Relaxed structures from a DFT study of these cases:
- an O vacancy near the interface of amorphous Al2O3 on amorphous InGaZn4O7
- an O vacancy with added H near the interface of amorphous Al2O3 on amorphous InGaZn4O7

They can include metastable forms and reference structures, such as a clean host or a free molecule. Learned potentials proposed many of the starting structures, and made any amorphous part.

A periodic cell (Al52Ga11HIn11O154Zn44, charge +3), relaxed in HSE06:
273
Lattice="11 0 0 0 11 0 0 0 25.5228" pbc="T T T"
O 2.331 0.358 0.048
Al 3.711 1.382 0.058
O 8.536 7.605 0.231
Ga 6.75 0.511 0.438
O 8.946 3.99 0.429
Zn 4.116 4.24 0.446
Al 10.76 4.29 0.405
Zn 10.519 7.514 0.505
Zn 5.152 8.839 0.48
In 7.237 5.749 0.618
O 7.126 9.741 0.63
O 3.249 8.817 0.697
O 5.955 4.143 0.947
O 3.192 5.732 1.247
Zn 8.822 2.026 1.328
O 5.936 7.32 1.444
O 3.99 2.005 1.689
O 10.54 1.485 1.856
O 7.045 1.391 2.047
O 0.793 7.603 2.049
O 0.199 4.398 2.084
In 7.791 8.285 2.163
Zn 1.526 5.764 2.349
O 8.15 6.098 2.546
Zn 4.529 6.476 2.494
Zn 2.418 8.849 2.479
In 5.703 3.043 2.691
Zn 10.891 10.846 2.772
O 9.591 9.246 2.974
Ga 3.085 1.164 3.092
O 1.946 10.682 3.117
Zn 0.302 2.796 3.177
O 4.756 4.824 3.57
O 3.832 7.967 3.623
O 6.997 9.546 3.611
Zn 10.672 7.691 3.658
Zn 6.632 0.524 3.779
O 2.131 2.53 3.887
O 4.764 1.245 3.996
In 8.647 4.731 4.024
O 7.142 3.184 4.189
O 1.901 5.636 4.417
Zn 5.413 8.796 4.486
Ga 8.801 9.996 4.582
O 10.385 0.157 4.728
O 10.192 3.434 4.77
In 3.188 4.026 4.849
O 9.899 6.366 4.948
O 0.954 8.423 4.963
Zn 5.74 5.674 5.077
Zn 2.645 7.42 5.105
Zn 1.107 10.365 5.243
O 7.809 0.394 5.34
O 6.297 7.418 5.63
In 0.324 4.982 5.714
Zn 4.374 0.604 5.768
O 7.607 5.232 5.803
Zn 9.515 1.607 5.884
O 8.94 8.701 5.86
Ga 8.086 7.028 6.12
O 5.117 9.847 6.068
O 2.525 0.325 6.17
O 4.702 4.397 6.19
In 6.652 3.261 6.308
O 1.809 3.723 6.64
In 10.742 8.032 6.724
O 3.317 7.794 6.885
Zn 6.736 10.791 6.874
Zn 1.608 1.753 6.983
O 5.561 1.494 7.056
O 8.299 2.38 7.239
Zn 5.351 8.248 7.319
O 0.822 9.597 7.433
Zn 2.83 9.673 7.394
O 10.807 1.562 7.542
O 0.567 6.23 7.455
O 8.874 7.085 7.857
Zn 4.741 5.046 8.056
O 6.297 3.985 8.335
Zn 2.368 6.856 8.261
O 6.748 9.556 8.372
Ga 1.982 3.909 8.517
O 5.63 6.732 8.534
Zn 4.312 1.25 8.562
Zn 9.771 2.908 8.552
Zn 0.071 10.932 8.573
O 2.639 2.208 8.858
Zn 7.058 2.292 8.856
O 3.899 10.344 8.875
Zn 7.304 5.602 8.951
Zn 10.225 5.804 9.029
O 3.128 5.187 9.128
In 8.316 8.568 9.33
O 0.42 4.054 9.419
O 8.821 4.482 9.377
O 9.606 10.169 9.659
O 2.196 7.815 9.878
O 5.732 1.324 9.973
Zn 5.695 10.211 10.03
O 8.65 2.019 10.11
O 1.253 0.039 10.174
Zn 5.515 7.238 10.406
O 7.504 7.059 10.488
O 10.318 7.154 10.453
In 2.878 9.63 10.615
Ga 8.615 0.339 10.787
In 2.194 1.743 10.968
Ga 8.438 3.635 11.13
Ga 1.004 7.285 11.143
Zn 3.443 5.102 11.222
O 4.743 8.828 11.199
O 7.316 10.143 11.167
O 6.615 3.827 11.338
Zn 10.965 10.182 11.334
Ga 5.421 2.415 11.409
Zn 0.416 4.336 11.395
O 3.73 3.175 11.516
O 3.451 0.284 11.794
O 9.626 4.833 11.878
O 4.913 6.117 11.945
Zn 8.87 6.868 11.87
O 1.68 5.757 12.035
O 0.659 2.555 12.139
O 1.005 8.827 12.128
O 9.69 0.237 12.271
Zn 6.388 5.187 12.76
O 8.412 2.505 12.896
Zn 4.691 7.83 12.967
Zn 7.64 9.723 13.007
O 5.598 1.525 13.112
Ga 10.131 1.871 13.152
Al 4.048 0.489 13.409
O 8.954 8.332 13.379
O 7.945 6.014 13.583
Zn 10.855 8.551 13.725
Zn 9.678 5.156 13.805
O 2.958 7.506 13.84
Zn 4.239 3.206 14.003
Al 1.982 6.031 13.993
O 6.271 8.389 14.042
Ga 7.078 2.292 14.143
O 3.112 1.634 14.234
Zn 1.469 2.618 14.183
O 2.642 4.368 14.204
O 0.197 6.604 14.23
O 6.127 3.941 14.298
O 0.141 1.123 14.425
O 4.137 9.966 14.353
O 10.472 3.595 14.465
Al 7.692 7.437 14.642
O 7.118 10.726 14.624
Al 2.785 8.866 14.936
O 1.155 9.537 14.873
Al 5.713 9.765 15.239
Al 0.267 10.888 15.58
O 7.844 1.882 15.83
Al 5.863 4.766 15.945
O 4.318 5.641 15.926
O 9.602 10.266 15.949
Al 8.063 0.148 16.037
O 1.84 5.956 15.983
O 6.785 6.421 15.978
Al 0.231 6.65 16.047
O 4.52 3.194 16.099
Al 2.948 4.352 16.086
O 8.903 7.588 16.063
Al 10.702 3.763 16.176
O 1.422 3.198 16.298
O 10.072 5.417 16.537
O 5.272 0.165 16.565
O 3.12 8.318 16.57
O 6.263 8.909 16.685
Al 8.311 5.87 16.84
O 7.415 4.282 16.892
Al 9.669 8.855 17.018
O 0.736 0.476 17.092
Al 4.796 1.782 17.09
O 0.284 8.121 17.055
Al 3.445 6.448 17.293
O 9.78 3.057 17.437
Al 1.536 1.893 17.516
Al 7.945 2.666 17.509
Al 6.308 7.489 17.741
Al 1.87 8.545 17.842
O 7.666 10.92 17.755
O 3.226 1.509 17.924
O 3.066 4.652 17.855
Al 6.004 10.227 17.981
O 6.146 2.414 18.151
O 4.973 6.513 18.349
O 7.755 6.572 18.395
O 2.384 7.066 18.584
O 9.406 9.343 18.689
O 2.25 9.961 18.774
O 1.03 2.791 18.968
O 8.778 1.795 19.101
O 5.875 8.778 19.07
Al 8.842 0.033 19.216
Al 3.318 0.291 19.209
Al 10.155 2.964 19.218
O 5.077 0.145 19.328
Al 2.441 4.003 19.297
Al 5.649 3.119 19.667
Al 8.03 5.694 19.946
O 9.132 4.311 19.977
O 6.349 4.741 19.99
Al 5.091 5.986 20.029
O 0.69 8.268 19.973
O 3.868 3.132 20.07
O 1.231 5.079 20.082
Al 9.977 8.453 20.083
O 10.753 0.068 20.27
Al 2.023 6.846 20.294
Al 1.273 9.954 20.363
O 9.168 6.988 20.486
Al 4.94 8.673 20.576
O 7.7 10.704 20.563
O 3.537 5.686 20.705
O 2.463 0.333 20.751
Al 6.082 0.359 20.897
O 3.207 8.378 20.913
O 5.864 2.11 21.098
O 10.605 2.851 21.151
O 5.721 7.175 21.237
Al 0.83 4.15 21.473
Al 10.799 1.159 21.678
O 9.554 9.139 21.671
O 5.237 9.989 21.676
Al 9.23 4.128 21.812
Al 4.194 2.713 21.851
O 8.004 5.529 21.942
O 1.736 6.67 22.108
O 2.344 3.544 22.222
Al 8.907 7.227 22.227
O 1.173 9.61 22.235
Al 8.351 10.35 22.231
Al 2.461 0.213 22.515
O 9.257 0.944 22.459
Al 3.364 5.502 22.512
O 4.907 4.259 22.561
O 10.703 4.883 22.604
Al 2.59 8.271 22.644
O 3.977 1.18 22.768
O 6.811 0.335 22.912
O 7.924 3.334 22.92
Al 6.65 4.657 22.853
O 1.036 1.187 22.965
O 7.553 7.965 23.009
Al 5.837 7.391 23.132
O 4.044 7.039 23.3
O 10.301 7.458 23.322
Al 10.628 9.25 23.332
Al 7.943 1.629 23.383
Al 5.079 10.589 23.404
O 3.27 9.868 23.518
Al 0.654 6.292 23.587
O 8.943 9.882 23.909
Al 1.962 3.447 24.011
O 2.27 5.21 24.022
O 6.419 5.871 24.115
O 5.777 8.948 24.161
O 1.714 7.915 24.272
Al 7.731 8.84 24.621
O 3.403 2.914 24.813
O 0.355 9.941 24.873
Zn 0.527 0.98 25.035
O 0.533 3.024 24.96
Al 2.144 9.624 25.027
O 5.122 0.425 25.109
O 8.004 1.552 25.11
H 8.618 3.603 25.127
O 0.053 5.845 25.24
Zn 3.007 6.836 25.209

A periodic cell (Al52Ga11HIn11O154Zn44, charge +2, net moment 1 μB), relaxed in HSE06:
273
Lattice="11 0 0 0 11 0 0 0 25.5228" pbc="T T T"
Zn 0.56 1.311 0.214
O 5.761 4.011 0.184
O 8.514 7.67 0.174
Zn 5.035 8.736 0.321
O 8.906 4.199 0.356
Zn 2.187 7.004 0.416
Zn 10.488 7.868 0.392
Ga 6.667 0.478 0.541
Al 10.725 4.482 0.473
In 7.281 5.845 0.558
O 7.04 9.718 0.586
O 3.159 8.886 0.74
O 5.871 7.289 1.33
O 3.038 5.612 1.369
Zn 8.718 2.213 1.51
O 3.93 1.812 1.651
O 10.504 1.475 1.864
O 6.896 1.49 2.103
O 0.927 7.533 2.077
In 7.722 8.32 2.114
O 0.023 4.41 2.211
In 5.512 3.111 2.302
Zn 4.455 6.525 2.396
O 8.098 6.164 2.47
Zn 1.476 5.646 2.628
Zn 2.427 8.894 2.613
Zn 10.773 10.765 2.796
O 9.573 9.185 2.892
O 1.72 10.66 2.933
Ga 3.067 0.916 3.069
Zn 0.38 2.704 3.246
O 4.883 4.852 3.285
Zn 10.672 7.709 3.635
O 3.818 7.912 3.633
O 7.002 9.564 3.578
In 8.948 4.683 3.71
O 4.464 0.014 3.816
O 2.248 2.417 3.824
Zn 6.358 0.665 3.893
O 5.554 2.535 4.383
Zn 5.342 8.924 4.436
O 2.043 5.461 4.492
Ga 8.655 9.95 4.552
O 10.276 0.075 4.739
O 10.285 3.286 4.805
In 3.436 3.821 4.776
Zn 5.821 5.676 4.797
O 10.012 6.211 4.84
O 0.972 8.35 4.96
Zn 2.673 7.318 5.129
O 7.713 0.381 5.334
O 7.626 4.996 5.375
Zn 0.932 10.28 5.414
O 6.358 7.351 5.524
Zn 4.279 0.432 5.723
In 0.433 4.822 5.738
O 8.982 8.535 5.67
Zn 9.454 1.537 5.91
Ga 8.115 6.845 5.918
O 4.719 4.649 6.101
O 2.434 0.214 6.216
In 6.469 3.207 6.237
O 5.15 9.737 6.178
O 1.907 3.588 6.665
In 10.72 7.906 6.688
O 3.291 7.748 6.892
Zn 6.672 10.819 6.923
O 5.38 1.445 7.009
Zn 1.574 1.667 7.06
O 8.186 2.378 7.165
Zn 5.374 8.152 7.251
O 0.591 6.133 7.41
O 0.717 9.519 7.446
Zn 2.789 9.587 7.486
O 10.739 1.475 7.568
O 8.829 6.957 7.704
Zn 4.731 5.126 7.991
O 6.271 4.016 8.24
Zn 2.365 6.778 8.251
O 6.79 9.622 8.436
Zn 9.72 2.842 8.536
Ga 2.019 3.839 8.54
O 5.66 6.756 8.536
Zn 4.268 1.183 8.585
Zn 0.049 10.862 8.67
Zn 7.029 2.345 8.841
O 2.591 2.123 8.908
Zn 7.323 5.599 8.897
O 3.863 10.303 8.934
Zn 10.285 5.7 8.987
O 3.156 5.132 9.125
In 8.352 8.518 9.186
O 8.823 4.454 9.33
O 0.439 4.009 9.421
O 9.537 10.131 9.71
O 2.336 7.769 9.843
O 5.706 1.39 9.947
O 8.605 2.035 10.091
Zn 5.718 10.233 10.09
O 10.463 7.138 10.263
O 1.192 10.971 10.26
O 7.564 7.066 10.419
Zn 5.552 7.278 10.403
In 2.867 9.616 10.705
Ga 8.591 0.367 10.84
In 2.162 1.693 10.992
Ga 8.454 3.668 11.119
Ga 1.098 7.274 11.074
Zn 3.486 5.111 11.242
O 4.776 8.837 11.24
O 6.631 3.891 11.344
O 7.216 10.34 11.342
Ga 5.421 2.474 11.394
Zn 0.439 4.389 11.399
Zn 10.815 9.986 11.421
O 3.723 3.189 11.53
Zn 9.008 6.95 11.742
O 3.492 0.317 11.821
O 9.629 4.932 11.835
O 4.962 6.144 11.944
O 1.723 5.779 12.053
O 1.217 8.817 12.063
O 9.796 0.413 12.208
O 0.739 2.642 12.163
O 9.424 8.636 12.673
Zn 6.487 5.295 12.767
O 8.467 2.635 12.886
Zn 4.737 7.847 12.98
Zn 7.771 9.584 13.025
O 5.636 1.622 13.121
Ga 10.196 1.975 13.14
Al 4.121 0.542 13.42
O 8.016 6.228 13.606
Zn 0.04 8.59 13.713
Zn 9.694 5.291 13.789
O 3.018 7.54 13.895
Zn 4.284 3.273 14.039
Al 2.016 6.083 14.041
Ga 7.103 2.423 14.093
O 6.346 8.32 14.105
Zn 1.562 2.684 14.167
O 3.19 1.669 14.288
O 6.159 4.063 14.319
O 2.691 4.431 14.261
O 0.245 6.671 14.252
O 4.228 9.99 14.332
O 10.546 3.723 14.371
O 0.191 1.259 14.459
O 7.214 10.638 14.599
Al 7.584 7.317 14.95
Al 2.861 8.933 14.949
O 1.244 9.642 14.878
Al 5.792 9.765 15.228
Al 0.366 0.014 15.597
O 7.773 1.889 15.743
O 9.033 7.823 15.863
Al 8.131 0.189 15.96
Al 5.865 4.762 16.031
O 4.343 5.701 16.001
O 1.843 6.036 16.036
O 9.709 10.419 15.966
O 4.55 3.253 16.149
Al 10.723 3.758 16.089
Al 0.19 6.704 16.072
Al 2.954 4.428 16.158
O 6.862 6.349 16.222
O 1.451 3.282 16.333
O 5.291 0.175 16.549
O 10.065 5.41 16.529
O 3.18 8.421 16.598
O 6.362 8.926 16.682
O 7.344 4.139 16.961
Al 9.723 8.967 16.978
O 0.858 0.559 17.117
Al 4.778 1.79 17.095
O 0.316 8.185 17.09
O 9.802 2.842 17.21
Al 8.449 5.44 17.395
Al 3.465 6.523 17.359
Al 7.898 2.519 17.495
Al 1.538 2.029 17.61
O 7.726 0.063 17.716
Al 6.382 7.501 17.765
Al 1.911 8.664 17.825
O 3.082 4.731 17.938
Al 6.064 10.278 17.948
O 3.229 1.573 17.969
O 6.123 2.326 18.188
O 4.988 6.61 18.404
O 7.76 6.66 18.509
O 2.401 7.209 18.63
O 9.48 9.469 18.676
O 2.206 10.04 18.849
Al 10.107 3.122 19.01
O 9.149 4.633 19.004
O 8.739 1.946 19.117
O 0.957 2.921 19.054
O 5.97 8.857 19.056
Al 8.925 0.172 19.218
Al 3.309 0.354 19.246
O 5.066 0.15 19.311
Al 2.604 4.257 19.515
Al 5.725 3.105 19.693
O 6.428 4.71 19.973
Al 8.151 5.697 20.003
Al 5.19 5.961 20.024
O 3.943 3.098 20.108
O 1.174 5.296 20.06
Al 9.988 8.545 20.078
O 10.69 0.309 20.245
O 0.717 8.431 20.183
Al 2.008 7.006 20.332
O 9.289 7.044 20.449
Al 1.18 10.165 20.42
Al 5.027 8.668 20.539
O 3.602 5.562 20.634
O 7.756 10.828 20.55
O 2.459 0.419 20.806
Al 6.098 0.358 20.811
O 3.312 8.328 20.983
O 5.913 2.08 21.138
O 10.295 3.136 21.152
O 5.851 7.178 21.151
Al 0.694 4.324 21.387
O 5.316 10.002 21.64
Al 10.765 1.382 21.682
O 9.55 9.238 21.651
Al 4.258 2.619 21.845
O 8.353 5.429 21.825
O 2.269 3.732 22.035
O 1.85 6.616 22.132
Al 9.022 7.166 22.189
Al 8.382 10.457 22.21
Al 9.215 4.072 22.389
O 0.923 10.13 22.379
O 9.269 1.091 22.542
Al 3.314 5.34 22.498
Al 2.353 0.316 22.599
O 3.967 1.141 22.803
O 4.786 4.048 22.827
Al 2.981 8.04 22.752
O 1.087 1.672 22.888
O 10.822 4.797 22.882
O 6.85 0.327 23.011
Al 5.981 7.241 23.017
O 7.663 7.893 22.981
O 4.231 6.812 23.158
O 10.434 7.464 23.23
Al 10.578 9.292 23.327
O 7.831 3.344 23.4
Al 5.089 10.561 23.363
O 3.265 9.801 23.46
Al 7.973 1.558 23.613
Al 0.798 6.321 23.648
Al 1.683 3.266 23.788
Al 6.189 4.202 23.894
O 8.932 9.933 23.895
O 2.269 5.076 24.066
O 6.582 5.871 24.087
O 5.79 8.869 24.054
O 1.917 7.815 24.225
Al 7.692 8.859 24.552
O 3.092 2.78 24.769
Al 2.081 9.552 24.956
O 5.073 0.383 25.094
O 0.394 3.14 25.08
H 8.639 3.753 25.056
O 0.265 9.49 25.058
O 2.155 0.337 25.32
O 8.046 1.461 25.326
O 0.18 6.052 25.38
Al 3.618 1.316 25.496
Zn 3.648 4.455 25.493

A periodic cell (Al52Ga11HIn11O154Zn44, charge +1), relaxed in HSE06:
273
Lattice="11 0 0 0 11 0 0 0 25.5228" pbc="T T T"
Al 3.611 1.323 0.012
Zn 0.526 1.337 0.238
O 5.755 4.003 0.173
O 8.956 4.384 0.217
O 8.539 7.695 0.168
Zn 5.035 8.753 0.326
Al 10.758 4.501 0.436
Zn 2.189 7.007 0.41
Zn 10.502 7.876 0.415
Ga 6.686 0.491 0.546
In 7.328 5.863 0.558
O 7.05 9.727 0.584
O 3.155 8.904 0.753
O 5.873 7.298 1.306
O 3.07 5.629 1.351
O 3.9 1.823 1.685
Zn 8.636 2.344 1.758
O 10.48 1.458 1.874
O 6.806 1.403 2.145
O 0.129 4.373 2.144
O 0.921 7.526 2.083
In 7.723 8.319 2.122
In 5.539 3.092 2.339
Zn 4.49 6.511 2.388
O 8.107 6.217 2.483
Zn 1.509 5.627 2.609
Zn 2.418 8.871 2.628
Zn 10.737 10.765 2.792
O 9.571 9.167 2.916
O 1.698 10.624 3.029
Ga 3.05 0.904 3.095
Zn 0.352 2.709 3.234
O 4.877 4.834 3.295
In 8.742 4.463 3.598
Zn 10.626 7.634 3.623
O 3.818 7.877 3.637
O 6.999 9.54 3.603
O 4.431 10.956 3.82
Zn 6.327 0.591 3.894
O 2.216 2.383 3.86
O 5.438 2.489 4.429
Zn 5.336 8.89 4.439
O 2.015 5.438 4.49
Ga 8.661 9.933 4.577
O 10.275 0.051 4.758
O 10.296 3.237 4.838
In 3.42 3.791 4.782
Zn 5.799 5.662 4.817
O 9.897 6.174 4.837
O 0.959 8.308 4.935
Zn 2.662 7.271 5.122
O 7.701 0.373 5.332
Zn 0.995 10.264 5.295
O 7.579 4.907 5.362
O 6.407 7.319 5.517
Zn 4.291 0.431 5.72
In 0.372 4.808 5.703
O 8.973 8.541 5.731
Ga 8.184 6.764 5.84
Zn 9.464 1.548 5.889
O 4.684 4.649 6.114
O 2.439 0.201 6.207
In 6.446 3.182 6.234
O 5.147 9.713 6.183
O 1.881 3.582 6.662
In 10.737 7.917 6.668
O 3.296 7.72 6.878
Zn 6.678 10.798 6.919
O 5.384 1.417 7.036
Zn 1.545 1.663 7.001
O 8.174 2.349 7.17
Zn 5.392 8.104 7.214
O 0.582 6.127 7.382
O 0.753 9.489 7.46
Zn 2.807 9.57 7.461
O 10.736 1.461 7.58
O 8.811 6.882 7.693
Zn 4.718 5.109 7.998
O 6.26 3.997 8.242
Zn 2.353 6.766 8.237
O 6.8 9.621 8.446
Zn 9.697 2.821 8.522
Ga 2.002 3.824 8.524
O 5.655 6.74 8.533
Zn 4.247 1.168 8.587
Zn 0.058 10.841 8.649
Zn 7.009 2.314 8.828
Zn 7.333 5.59 8.839
O 2.582 2.115 8.915
O 3.862 10.286 8.933
Zn 10.275 5.69 8.952
O 3.139 5.115 9.129
In 8.361 8.481 9.124
O 8.816 4.436 9.33
O 0.431 4.01 9.418
O 9.532 10.101 9.696
O 2.353 7.74 9.845
O 5.688 1.38 9.953
O 8.592 2.019 10.091
Zn 5.722 10.219 10.083
O 10.469 7.117 10.25
O 1.188 10.954 10.256
O 7.568 7.067 10.403
Zn 5.561 7.27 10.394
In 2.865 9.603 10.693
Ga 8.586 0.343 10.819
In 2.155 1.683 10.983
Ga 8.447 3.661 11.104
Ga 1.1 7.256 11.062
Zn 3.484 5.104 11.223
O 4.775 8.827 11.238
Ga 5.417 2.465 11.396
O 6.629 3.876 11.361
Zn 0.426 4.385 11.383
Zn 10.809 9.961 11.391
O 7.194 10.364 11.363
O 3.721 3.184 11.552
Zn 9.008 6.947 11.718
O 3.477 0.306 11.828
O 9.617 4.927 11.834
O 4.96 6.137 11.94
O 1.719 5.768 12.058
O 1.211 8.8 12.052
O 9.795 0.39 12.189
O 0.73 2.636 12.153
O 9.417 8.624 12.672
Zn 6.488 5.293 12.763
O 8.474 2.63 12.893
Zn 4.737 7.841 12.972
Zn 7.771 9.585 13.021
O 5.626 1.621 13.134
Ga 10.193 1.949 13.114
Al 4.106 0.546 13.423
O 8.012 6.226 13.612
Zn 0.04 8.593 13.701
Zn 9.691 5.29 13.781
O 3.018 7.543 13.893
Zn 4.277 3.275 14.025
Al 2.012 6.085 14.031
Ga 7.103 2.422 14.092
O 6.341 8.324 14.105
Zn 1.547 2.701 14.16
O 3.172 1.675 14.288
O 6.16 4.064 14.321
O 2.694 4.439 14.265
O 0.246 6.68 14.254
O 4.224 9.997 14.338
O 10.57 3.744 14.374
O 0.176 1.264 14.455
O 7.22 10.637 14.605
Al 7.583 7.322 14.949
Al 2.859 8.936 14.946
O 1.243 9.649 14.87
Al 5.791 9.771 15.225
Al 0.367 0.021 15.592
O 7.774 1.893 15.747
O 9.021 7.84 15.87
Al 8.132 0.194 15.967
Al 5.867 4.769 16.028
O 4.346 5.708 16.004
O 1.846 6.043 16.038
O 9.712 10.428 15.975
O 4.55 3.26 16.147
Al 10.731 3.776 16.091
Al 0.197 6.713 16.071
Al 2.958 4.436 16.158
O 6.859 6.359 16.223
O 1.456 3.293 16.337
O 5.295 0.187 16.55
O 10.069 5.426 16.535
O 3.175 8.428 16.596
O 6.349 8.933 16.684
O 7.349 4.151 16.96
Al 9.722 8.976 16.987
O 0.865 0.573 17.107
Al 4.782 1.8 17.096
O 0.316 8.194 17.088
O 9.805 2.862 17.211
Al 8.456 5.449 17.4
Al 3.467 6.53 17.362
Al 7.905 2.532 17.493
Al 1.543 2.04 17.612
O 7.728 0.064 17.722
Al 6.387 7.509 17.766
Al 1.909 8.672 17.825
O 3.085 4.742 17.941
Al 6.066 10.284 17.948
O 3.233 1.581 17.969
O 6.128 2.338 18.186
O 4.991 6.624 18.405
O 7.767 6.673 18.509
O 2.404 7.22 18.632
O 9.486 9.482 18.686
O 2.199 10.051 18.843
Al 10.112 3.134 19.017
O 9.154 4.648 19.009
O 8.743 1.959 19.111
O 0.957 2.931 19.052
O 5.985 8.869 19.064
Al 8.932 0.186 19.229
Al 3.311 0.357 19.241
O 5.067 0.155 19.308
Al 2.614 4.277 19.525
Al 5.733 3.124 19.689
O 6.435 4.729 19.967
Al 8.155 5.713 20.01
Al 5.198 5.982 20.029
O 3.955 3.117 20.103
O 1.178 5.311 20.059
Al 9.987 8.567 20.101
O 10.693 0.332 20.249
O 0.718 8.443 20.184
Al 2.016 7.022 20.336
Al 1.181 10.178 20.426
O 9.277 7.07 20.463
O 3.608 5.582 20.631
Al 5.049 8.688 20.553
O 7.764 10.862 20.566
O 2.469 0.425 20.798
Al 6.101 0.38 20.803
O 3.328 8.353 20.981
O 5.925 2.097 21.126
O 10.3 3.148 21.155
O 5.866 7.192 21.155
Al 0.696 4.341 21.39
Al 10.774 1.398 21.695
O 9.557 9.283 21.659
O 5.345 10.025 21.651
Al 4.275 2.637 21.842
O 8.358 5.431 21.826
O 2.276 3.748 22.022
O 1.865 6.637 22.128
Al 9.024 7.155 22.208
Al 8.389 10.498 22.233
Al 9.218 4.078 22.408
O 0.935 10.141 22.374
Al 3.327 5.355 22.503
Al 2.373 0.327 22.593
O 9.289 1.12 22.581
O 3.987 1.155 22.781
O 4.798 4.067 22.817
Al 2.995 8.065 22.754
O 1.115 1.681 22.872
O 10.823 4.83 22.871
Al 5.992 7.254 23.032
O 7.675 7.906 22.99
O 6.872 0.357 23.059
O 4.241 6.832 23.149
O 10.447 7.482 23.216
Al 10.584 9.307 23.331
O 7.828 3.347 23.393
Al 5.106 10.59 23.38
O 3.274 9.83 23.464
Al 0.817 6.344 23.642
Al 8.005 1.576 23.689
Al 1.71 3.266 23.785
Al 6.196 4.21 23.906
O 8.941 9.956 23.907
O 2.29 5.08 24.056
O 6.582 5.883 24.088
O 5.795 8.885 24.055
O 1.938 7.839 24.218
Al 7.705 8.875 24.563
O 3.112 2.778 24.766
O 0.393 3.143 25.034
H 8.658 3.784 25.042
Al 2.084 9.572 24.966
O 5.068 0.396 25.108
O 0.271 9.495 25.056
O 2.14 0.354 25.352
O 8.053 1.549 25.412
O 0.238 6.084 25.372
Zn 3.684 4.451 25.5
